Relaxed structures: Fd-3m Si(100) on Fm-3m MgSe(100)

1 cell of Si(100) on 1 of MgSe(100), with [01-1] along [011]; the film is strained by +0.4% and +0.4% in the plane and −0.3% along its normal. The learned potential PET-MAD placed the film on the substrate, for up to three pairs of terminations. DFT then relaxed up to 6 Å on each side of the interface, with the rest of the substrate held and the rest of the film rigid, and the same atoms of each slab alone.

The interface (H2Mg7Se7Si17), relaxed in r2SCAN+rVV10:
33
Lattice="3.8544 0 0 0 3.8544 0 0 0 56" pbc="T T F"
Se 1.933 1.92 7.237
Mg 0.005 3.851 7.45
Mg 1.928 1.928 9.973
Se 3.853 3.852 10.08
Mg 0 0 12.768
Se 1.927 1.927 12.768
Se 0 0 15.493
Mg 1.927 1.927 15.493
Mg 0 0 18.219
Se 1.927 1.927 18.219
Se 0.029 3.851 20.942
Mg 1.948 1.918 20.953
Se 2.064 1.979 23.677
Mg 0.127 3.838 23.685
Si 1.04 0.975 26.049
Si 2.971 1.633 27.27
Si 2.984 3.547 28.659
Si 1.057 3.535 30.021
Si 1.07 1.608 31.378
Si 2.997 1.608 32.732
Si 2.997 3.535 34.086
Si 1.07 3.535 35.44
Si 1.07 1.608 36.794
Si 2.997 1.608 38.148
Si 2.997 3.535 39.502
Si 1.07 3.535 40.856
Si 1.07 1.608 42.21
Si 2.998 1.611 43.56
Si 3.03 3.538 44.912
Si 1.106 3.544 46.264
Si 0.782 1.617 47.551
H 3.169 1.619 47.776
H 1.348 1.614 48.923

The strained slab of Fd-3m Si(100) alone (H2Si17), relaxed in r2SCAN+rVV10:
19
Lattice="3.8544 0 0 0 3.8544 0 0 0 36" pbc="T T F"
Si 1.283 2.234 6.61
Si 3.21 1.623 7.815
Si 3.211 3.563 9.2
Si 1.283 3.568 10.567
Si 1.283 1.641 11.935
Si 3.211 1.641 13.289
Si 3.211 3.568 14.643
Si 1.283 3.568 15.997
Si 1.283 1.641 17.352
Si 3.211 1.641 18.706
Si 3.211 3.568 20.059
Si 1.283 3.568 21.413
Si 1.283 1.641 22.768
Si 3.211 1.643 24.117
Si 3.243 3.571 25.469
Si 1.319 3.576 26.821
Si 0.995 1.65 28.108
H 3.382 1.652 28.334
H 1.561 1.647 29.481
